Relaxed structures: Pnma SrSnO3(010) on F-43m InP(100)

1 cell of SrSnO3(010) on 2 of InP(100), with [100] along [001]; the film is strained by +2.9% and +2.9% in the plane and −1.7% along its normal. The learned potential PET-MAD placed the film on the substrate, for up to three pairs of terminations. DFT then relaxed up to 6 Å on each side of the interface, with the rest of the substrate held and the rest of the film rigid, and the same atoms of each slab alone.

The interface (16 In, 30 O, 16 P, 10 Sn and 10 Sr atoms), relaxed in r2SCAN+rVV10:
82
Lattice="4.162 4.162 0 -4.162 4.162 0 0 0 56" pbc="T T F"
In -0.001 0.005 7.344
P 0.001 5.946 7.549
P 0.001 2.387 7.551
In -2.08 6.242 9.104
In 2.078 6.242 9.105
P -2.088 4.161 10.592
P 2.088 4.16 10.593
In 0 0 12.056
In 0 4.162 12.056
P 0 2.081 13.527
P 0 6.243 13.527
In -2.081 2.081 14.999
In 2.081 2.081 14.999
P -2.081 4.162 16.47
P 2.081 4.162 16.47
In 0 0 17.942
In 0 4.162 17.942
P 0 2.081 19.413
P 0 6.243 19.413
In -2.081 2.081 20.885
In 2.081 2.081 20.885
P -2.081 4.162 22.356
P 2.081 4.162 22.356
In 0 0 23.828
In 0 4.162 23.828
P -0.027 2.095 25.343
P 0.039 6.236 25.254
In -2.004 6.143 26.713
In 1.998 6.167 26.853
P 2.256 4.048 28.246
P -2.352 4.194 28.249
In -0.039 3.454 29.078
O -1.352 2.499 30.561
O 0.155 4.865 30.663
Sn 2.325 4.611 30.829
Sn -2.065 4.655 30.864
O 1.95 2.534 31.131
O 0.147 0.195 31.319
Sr 0.037 2.451 32.839
O -1.603 4.362 32.809
O 1.99 5.009 32.795
Sr -0.017 6.542 32.831
O 0.123 0.233 34.527
O 2.016 2.526 34.493
Sn -1.972 4.601 34.788
Sn 2.214 4.608 34.78
O -1.761 2.522 35.09
O 0.121 4.793 35.056
Sr 0.212 2.652 36.763
O 2.424 4.227 36.762
O -2.326 4.851 36.762
Sr 0.241 6.772 36.762
O -1.729 2.52 38.455
O 0.115 4.838 38.465
Sn -1.966 4.603 38.748
Sn 2.197 4.603 38.748
O 0.117 0.204 39.029
O 1.965 2.524 39.043
Sr 0.018 2.391 40.734
O -1.605 4.356 40.733
O 1.971 4.98 40.733
Sr -0.014 6.592 40.735
O 0.117 0.206 42.438
O 1.968 2.523 42.425
Sn -1.966 4.603 42.719
Sn 2.197 4.603 42.719
O -1.733 2.52 43.013
O 0.114 4.837 43.001
Sr 0.222 2.66 44.663
O 2.42 4.211 44.701
O -2.348 4.838 44.702
Sr 0.252 6.79 44.661
O -1.692 2.515 46.374
O 0.108 4.877 46.378
Sn -1.991 4.597 46.693
Sn 2.19 4.578 46.691
O 0.108 0.135 46.937
O 1.892 2.516 46.946
Sr -0.141 2.442 48.439
Sr 0.041 6.428 48.436
O -1.616 4.431 48.662
O 2.028 4.96 48.66

The strained slab of Pnma SrSnO3(010) alone (30 O, 10 Sn and 10 Sr atoms), relaxed in r2SCAN+rVV10:
50
Lattice="4.162 4.162 0 -4.162 4.162 0 0 0 32" pbc="T T F"
O -1.892 2.523 7.011
O 0.108 4.681 7.035
Sn -1.953 4.571 7.183
Sn 2.158 4.627 7.183
O 0.114 0.394 7.367
O 2.142 2.529 7.37
Sr 0.055 2.472 9.047
O -1.664 4.385 9.142
O 1.99 4.936 9.141
Sr 0.056 6.636 9.053
O 0.125 0.224 10.827
O 1.972 2.543 10.811
Sn -1.963 4.635 11.121
Sn 2.218 4.618 11.12
O -1.736 2.539 11.396
O 0.121 4.845 11.381
Sr 0.217 2.67 13.093
O 2.429 4.244 13.093
O -2.32 4.868 13.093
Sr 0.247 6.79 13.093
O -1.724 2.538 14.786
O 0.12 4.855 14.796
Sn -1.96 4.621 15.078
Sn 2.203 4.62 15.079
O 0.123 0.222 15.36
O 1.971 2.541 15.374
Sr 0.023 2.409 17.065
O -1.6 4.373 17.064
O 1.977 4.997 17.064
Sr -0.008 6.609 17.066
O 0.122 0.223 18.768
O 1.974 2.541 18.756
Sn -1.96 4.62 19.05
Sn 2.203 4.621 19.049
O -1.727 2.538 19.343
O 0.12 4.854 19.331
Sr 0.227 2.678 20.994
O 2.426 4.228 21.032
O -2.342 4.855 21.032
Sr 0.258 6.808 20.992
O -1.687 2.532 22.705
O 0.114 4.894 22.708
Sn -1.985 4.614 23.023
Sn 2.196 4.595 23.021
O 0.113 0.153 23.267
O 1.897 2.534 23.277
Sr -0.136 2.46 24.77
Sr 0.046 6.445 24.767
O -1.61 4.448 24.992
O 2.033 4.977 24.991

The interface (16 In, 30 O, 16 P, 10 Sn and 10 Sr atoms), relaxed in r2SCAN+rVV10:
82
Lattice="4.162 4.162 0 -4.162 4.162 0 0 0 56" pbc="T T F"
P 0.004 6.188 6.635
In -1.606 6.25 8.458
In 1.603 6.253 8.468
P -2.086 4.17 9.869
P 2.081 4.167 9.866
In -0.003 0.025 11.364
In -0.002 4.137 11.36
P 0 2.081 12.829
P 0 6.243 12.829
In -2.081 2.081 14.3
In 2.081 2.081 14.3
P -2.081 4.162 15.772
P 2.081 4.162 15.772
In 0 0 17.243
In 0 4.162 17.243
P 0 2.081 18.715
P 0 6.243 18.715
In -2.081 2.081 20.186
In 2.081 2.081 20.186
P -2.081 4.162 21.658
P 2.081 4.162 21.658
In 0 0 23.129
In 0 4.162 23.129
P 0 2.081 24.601
P 0 6.243 24.601
In -2.049 2.054 26.034
In 2.045 2.069 26.115
P -2.083 4.081 27.544
P 2.083 4.206 27.57
In -0.052 4.752 28.966
In 0.011 8.296 29.064
P 0.386 2.391 29.896
O 3.684 3.866 31.136
O 1.313 2.394 31.239
Sn -0.87 5.961 31.503
Sn -1.297 1.95 31.599
O -1.29 4.001 32.078
O 1.047 5.757 32.182
O -0.619 1.628 33.474
O -1.276 6.465 33.479
Sr 0.878 3.773 33.606
Sr -3.26 3.862 33.568
O -1.259 3.937 35.219
O 1.028 5.809 35.231
Sn -1.071 1.855 35.477
Sn -1.053 6.023 35.459
O 1.018 2.046 35.754
O 3.294 3.946 35.776
O -1.425 2.111 37.452
Sr 1.142 4.032 37.453
Sr -3.049 4.074 37.453
O -0.837 5.648 37.452
O 3.334 3.942 39.145
O 1.016 2.097 39.156
Sn -1.065 1.863 39.438
Sn -1.064 6.025 39.438
O -1.295 3.946 39.733
O 1.019 5.788 39.72
O -0.704 1.615 41.423
Sr -3.243 3.813 41.425
Sr 0.888 3.851 41.425
O -1.29 6.402 41.423
O -1.292 3.945 43.115
O 1.018 5.79 43.128
Sn -1.064 1.862 43.409
Sn -1.064 6.025 43.409
O 1.016 2.096 43.691
O 3.331 3.942 43.703
O -1.446 2.098 45.392
Sr -3.039 4.082 45.354
Sr 1.153 4.05 45.351
O -0.841 5.633 45.392
O 1.01 2.136 47.068
O 3.371 3.936 47.064
Sn -1.09 1.856 47.383
Sn -1.07 5.999 47.381
O -1.369 3.938 47.637
O 1.009 5.719 47.627
Sr 0.942 3.688 49.126
Sr -3.402 3.864 49.13
O -0.714 1.691 49.352
O -1.233 6.381 49.35

The interface (16 In, 30 O, 16 P, 10 Sn and 10 Sr atoms), relaxed in r2SCAN+rVV10:
82
Lattice="4.162 4.162 0 -4.162 4.162 0 0 0 56" pbc="T T F"
In -0.001 0.005 7.163
P 0.001 2.387 7.37
P 0.001 5.946 7.368
In -2.08 6.242 8.923
In 2.078 6.242 8.924
P -2.088 4.161 10.411
P 2.088 4.16 10.412
In 0 0 11.875
In 0 4.162 11.875
P 0 2.081 13.346
P 0 6.243 13.346
In -2.081 2.081 14.818
In 2.081 2.081 14.818
P -2.081 4.162 16.289
P 2.081 4.162 16.289
In 0 0 17.761
In 0 4.162 17.761
P 0 2.081 19.232
P 0 6.243 19.232
In -2.081 2.081 20.704
In 2.081 2.081 20.704
P -2.081 4.162 22.175
P 2.081 4.162 22.175
In 0 0 23.647
In 0 4.162 23.647
P -0.008 2.086 25.095
P 0.012 6.234 25.129
In -2.047 2.117 26.613
In 2.052 2.123 26.573
P -2.354 4.197 28.142
P 2.371 4.152 28.114
In 0.011 4.404 28.726
O 0.266 4.914 30.795
O -0.176 1.438 30.916
Sr -2.217 2.793 31.014
Sr 1.911 2.835 31.041
O -0.259 7.162 32.539
O -2.088 4.816 32.573
Sn -0.032 0.942 32.822
Sn -0.04 5.078 32.851
O 2.026 5.334 33.111
O 0.242 3.045 33.196
O 0.18 0.56 34.807
Sr -1.986 3.127 34.843
O -0.416 5.366 34.829
Sr 2.155 3.17 34.866
O 0.199 3.033 36.506
O 2.043 5.35 36.517
Sn -0.037 0.954 36.799
Sn -0.038 5.116 36.799
O -2.116 4.879 37.081
O -0.268 7.199 37.094
O -0.263 1.33 38.784
Sr -2.248 2.942 38.786
Sr 1.946 2.904 38.785
O 0.323 4.868 38.784
O -2.117 4.88 40.489
O -0.266 7.198 40.476
Sn -0.037 0.954 40.77
Sn -0.037 5.115 40.77
O 0.195 3.033 41.064
O 2.043 5.349 41.052
O 0.19 0.577 42.755
Sr -1.993 3.123 42.756
Sr 2.14 3.165 42.756
O -0.398 5.363 42.755
O 0.199 3.033 44.448
O 2.043 5.35 44.459
Sn -0.023 0.95 44.73
Sn -0.04 5.127 44.731
O -2.116 4.859 45.018
O -0.286 7.199 45.035
O -0.246 1.273 46.706
O 0.264 4.883 46.706
Sr -2.184 2.962 46.806
Sr 1.971 2.965 46.811
O -2.124 5.053 48.485
O -0.092 7.188 48.484
Sn -0.081 0.957 48.67
Sn -0.033 5.067 48.67
O 0.034 3.016 48.838
O 2.031 5.174 48.816

The strained slab of Pnma SrSnO3(010) alone (30 O, 10 Sn and 10 Sr atoms), relaxed in r2SCAN+rVV10:
50
Lattice="4.162 4.162 0 -4.162 4.162 0 0 0 32" pbc="T T F"
O -0.203 1.31 7.012
O 0.33 4.933 7.012
Sr -2.192 2.761 7.236
Sr 1.782 2.945 7.235
O -2.124 4.796 8.732
O -0.342 7.177 8.726
Sn -0.044 0.913 8.977
Sn -0.063 5.095 8.976
O 0.227 3.014 9.3
O 2.038 5.366 9.299
O 0.188 0.551 10.973
Sr -1.979 3.125 11.006
Sr 2.149 3.16 11.005
O -0.418 5.335 10.973
O 0.199 3.02 12.659
O 2.044 5.337 12.669
Sn -0.036 0.94 12.952
Sn -0.037 5.103 12.951
O -2.116 4.866 13.233
O -0.268 7.185 13.247
O -0.262 1.317 14.937
Sr -2.247 2.929 14.939
Sr 1.947 2.891 14.938
O 0.324 4.855 14.937
O -2.117 4.867 16.641
O -0.265 7.185 16.629
Sn -0.036 0.941 16.923
Sn -0.037 5.102 16.923
O 0.196 3.02 17.216
O 2.043 5.336 17.204
O 0.19 0.564 18.908
Sr -1.992 3.11 18.909
Sr 2.141 3.152 18.909
O -0.397 5.35 18.908
O 0.199 3.02 20.601
O 2.044 5.337 20.612
Sn -0.022 0.937 20.883
Sn -0.039 5.113 20.883
O -2.115 4.846 21.171
O -0.286 7.186 21.188
O -0.246 1.26 22.859
O 0.265 4.87 22.859
Sr -2.184 2.949 22.959
Sr 1.972 2.952 22.963
O -2.123 5.04 24.638
O -0.092 7.174 24.636
Sn -0.08 0.944 24.823
Sn -0.032 5.054 24.823
O 0.035 3.003 24.991
O 2.031 5.161 24.969
